Relaxed surfaces of Tl2LiCoF6 (Fm-3m)

Miller indices refer to the conventional cell with roughly a = 8.2 Å. A slab's termination, or an adsorbate's site, needn't be the most stable one. Unless it was free, the lattice is the bulk crystal's, which may come from another functional.

A (111) slab (6 Co, 36 F, 6 Li and 12 Tl atoms, net moment 24 μB), relaxed in r2SCAN with the first 22 atoms held:
60
Lattice="5.8016 0 0 0 10.0487 0 0 0 28.5359" pbc="T T F"
Li 2.901 1.675 11.912
Li 0 6.699 11.912
Tl 0 0 13.082
Tl 2.901 5.024 13.082
F 1.389 2.548 13.174
F 4.413 2.548 13.174
F 0 4.953 13.174
F 1.512 7.572 13.174
F 4.289 7.572 13.174
F 2.901 9.977 13.174
Co 0 3.35 14.268
Co 2.901 8.374 14.268
F 0 1.746 15.362
F 1.389 4.151 15.362
F 4.413 4.151 15.362
F 2.901 6.771 15.362
F 1.512 9.176 15.362
F 4.289 9.176 15.362
Tl 2.901 1.675 15.454
Tl 0 6.699 15.454
Li 0 0 16.624
Li 2.901 5.024 16.624
Li 0 3.349 7.929
Tl 2.901 1.469 8.304
F 0 1.621 8.407
F 1.509 4.178 8.38
F 4.292 4.178 8.38
Tl 0 6.859 8.391
F 2.901 6.505 8.491
F 1.366 9.319 8.569
F 4.436 9.319 8.569
Co 2.901 4.99 9.492
Co 0 0.041 9.585
F 2.901 3.446 10.592
F 1.481 5.801 10.639
F 4.321 5.801 10.639
F 1.409 0.866 10.655
F 4.393 0.866 10.655
Tl 2.901 8.317 10.679
F 0 8.439 10.701
Tl 0 3.413 10.862
Tl 0 3.286 17.674
F 0 8.308 17.835
F 1.481 0.898 17.897
F 4.321 0.898 17.897
F 2.901 3.254 17.944
F 1.409 5.833 17.881
F 4.393 5.833 17.881
Tl 2.901 8.431 17.857
Co 2.901 1.71 19.044
Co 0 6.658 18.951
F 2.901 0.194 20.045
F 1.366 7.429 19.967
F 4.436 7.429 19.967
F 0 5.078 20.129
Tl 0 9.889 20.145
F 1.509 2.521 20.156
F 4.292 2.521 20.156
Tl 2.901 5.23 20.232
Li 0 3.35 20.607

A (111) slab (3 Co, 18 F, 3 Li and 6 Tl atoms, net moment 12 μB), relaxed in r2SCAN with the first 10 atoms held:
30
Lattice="5.8016 0 0 -2.9008 5.0244 0 0 0 27.366" pbc="T T F"
Li 2.901 1.675 11.912
Tl 0 0 13.082
F -1.389 2.548 13.174
F 1.389 2.548 13.174
F 0 4.953 13.174
Co 0 3.35 14.268
F 0 1.746 15.362
F -1.389 4.151 15.362
F 1.389 4.151 15.362
Tl 2.901 1.675 15.454
Li 0 3.35 7.941
F 0 1.612 8.361
F -1.504 4.218 8.361
F 1.504 4.218 8.361
Tl 2.901 1.675 8.469
Co 0 0 9.493
F 1.422 0.821 10.6
F 4.38 0.821 10.6
F 2.901 3.383 10.6
Tl 0 3.35 10.899
Li 0 0 16.668
F 1.514 0.874 17.794
F 4.288 0.874 17.794
F 2.901 3.277 17.794
Tl 0 3.35 17.93
Co 2.901 1.675 18.937
F 2.901 0.106 19.934
F 1.542 2.459 19.934
F 4.259 2.459 19.934
Tl 0 0 20.258

A (111) slab (3 Co, 18 F, 3 Li and 6 Tl atoms, net moment 7.9 μB), relaxed in r2SCAN with the first 10 atoms held:
30
Lattice="5.8016 0 0 -2.9008 5.0244 0 0 0 27.366" pbc="T T F"
Li 2.901 1.675 11.912
Tl 0 0 13.082
F -1.389 2.548 13.174
F 1.389 2.548 13.174
F 0 4.953 13.174
Co 0 3.35 14.268
F 0 1.746 15.362
F -1.389 4.151 15.362
F 1.389 4.151 15.362
Tl 2.901 1.675 15.454
Li 0 3.35 7.98
F 0 1.607 8.369
Tl 2.901 1.675 8.439
F -1.51 4.221 8.369
F 1.51 4.221 8.369
Co 0 0 9.497
F 1.426 0.823 10.574
F 4.376 0.823 10.574
F 2.901 3.378 10.574
Tl 0 3.35 10.939
Li 0 0 16.601
F 1.56 0.9 17.822
F 4.242 0.9 17.822
F 2.901 3.223 17.822
Tl 0 3.35 17.979
Co 2.901 1.675 18.873
F 2.901 0.189 19.895
F 1.614 2.418 19.895
F 4.187 2.418 19.895
Tl 0 0 20.266

A (110) slab (4 Co, 24 F, 4 Li and 8 Tl atoms, net moment 16 μB), relaxed in r2SCAN with the first 16 atoms held:
40
Lattice="5.8016 0 0 0 8.1903 0 0 0 25.7838" pbc="T T F"
Li 2.901 0.043 11.447
F 2.901 2.198 11.419
Co 2.901 4.138 11.447
Tl 0 6.191 11.44
Tl 0 2.086 11.453
F 2.901 6.079 11.474
F 1.512 4.165 12.803
F 4.289 4.165 12.803
F 1.389 0.031 12.981
F 4.413 0.031 12.981
Co 0 0.058 14.337
Tl 2.901 2.11 14.331
Li 0 4.153 14.337
Tl 2.901 6.196 14.344
F 0 6.307 14.31
F 0 1.999 14.365
F 1.417 0.049 7.385
F 4.385 0.049 7.385
Tl 2.901 2.005 8.362
Tl 2.901 6.285 8.384
Co 0 0.044 8.569
F 0 2.063 8.622
F 0 6.218 8.612
Li 0 4.121 9.019
F 1.411 0.041 9.959
F 4.391 0.041 9.959
F 1.534 4.125 10.058
F 4.268 4.125 10.058
F 1.367 0.071 15.726
F 4.435 0.071 15.726
F 1.49 4.155 15.825
F 4.312 4.155 15.825
Li 2.901 0.075 16.764
F 2.901 2.133 17.162
Co 2.901 4.152 17.215
F 2.901 6.169 17.172
Tl 0 2.192 17.422
Tl 0 6.102 17.4
F 1.484 4.148 18.399
F 4.318 4.148 18.399

A (331) slab (6 Co, 36 F, 6 Li and 12 Tl atoms, net moment 24 μB), relaxed in r2SCAN with the first 21 atoms held:
60
Lattice="5.8016 0 0 2.9008 12.635 0 0 0 26.3967" pbc="T T F"
Li 2.901 2.026 11.325
F 1.512 6.348 11.702
F 4.289 6.348 11.702
Tl 5.802 0.036 11.786
F 5.802 12.57 11.844
Co 5.802 10.675 12.262
Tl 2.901 8.678 12.737
F 5.802 8.779 12.679
F 1.389 2.366 12.821
F 4.413 2.366 12.821
Li 5.802 6.688 13.198
F 4.413 11.01 13.576
F 7.19 11.01 13.576
F 5.802 4.597 13.718
Tl 2.901 4.698 13.659
Co 5.802 2.701 14.135
Tl 2.901 0.705 14.611
F 5.802 0.806 14.552
F 4.289 7.027 14.695
F 7.314 7.027 14.695
Li 2.901 11.35 15.072
F 1.436 1.029 7.361
F 4.401 1.023 7.354
Tl 2.911 3.182 7.901
F 5.812 3.23 8.071
Li 5.807 5.014 8.28
Co 5.814 1.295 8.507
Tl 5.817 12.025 8.808
F 1.498 5.717 8.98
F 4.315 5.714 8.983
F 2.918 11.985 8.992
F 4.393 1.649 9.85
F 1.416 1.653 9.859
F 2.907 7.873 9.917
Li 2.911 10.296 9.878
Tl 5.813 7.937 10.005
Co 2.904 6.035 10.316
F 2.901 4.176 10.698
F 4.458 10.313 10.875
F 7.169 10.329 10.859
Tl 5.795 3.958 11.026
F 1.396 3.036 15.444
F 4.448 3.075 15.43
F 2.913 9.278 15.612
Tl 5.81 9.385 15.755
Co 2.912 7.322 16.036
F 2.914 5.336 16.412
Li 2.913 3.292 16.504
F 4.42 11.875 16.49
F 7.207 11.865 16.47
Tl 5.815 5.54 16.692
F 4.305 7.602 17.243
F 7.343 7.599 17.248
F 2.938 1.504 17.35
Tl 5.831 1.442 17.654
Co 5.828 12.19 17.863
F 5.822 10.325 18.207
Tl 2.931 10.11 18.459
F 7.263 12.45 18.99
F 4.418 12.47 19.007

A (100) slab (3 Co, 18 F, 3 Li and 6 Tl atoms, net moment 12 μB), relaxed in r2SCAN:
30
Lattice="5.7812 0 0 0 5.8016 0 0 0 26.6946" pbc="T T F"
F 5.75 0 7.37
Tl 5.75 2.901 7.404
Co 5.756 0 9.169
F 1.333 1.468 9.204
F 4.395 1.468 9.203
F 1.333 4.333 9.204
F 4.395 4.334 9.203
Li 2.871 2.901 9.495
F 5.755 0 11.068
Tl 2.868 0 11.161
Tl 5.76 2.901 11.285
F 2.87 2.901 11.389
Li 5.761 0 13.347
F 1.53 1.511 13.348
F 4.21 1.511 13.347
Co 2.87 2.901 13.347
F 1.53 4.29 13.348
F 4.21 4.29 13.347
F 2.871 2.901 15.305
Tl 5.762 2.901 15.41
Tl 2.872 0 15.534
F 5.766 0 15.626
Li 2.869 2.901 17.2
Co 5.766 0 17.526
F 1.345 1.468 17.491
F 4.408 1.468 17.49
F 1.345 4.334 17.491
F 4.408 4.333 17.49
F 5.772 0 19.324
Tl 5.772 2.901 19.291
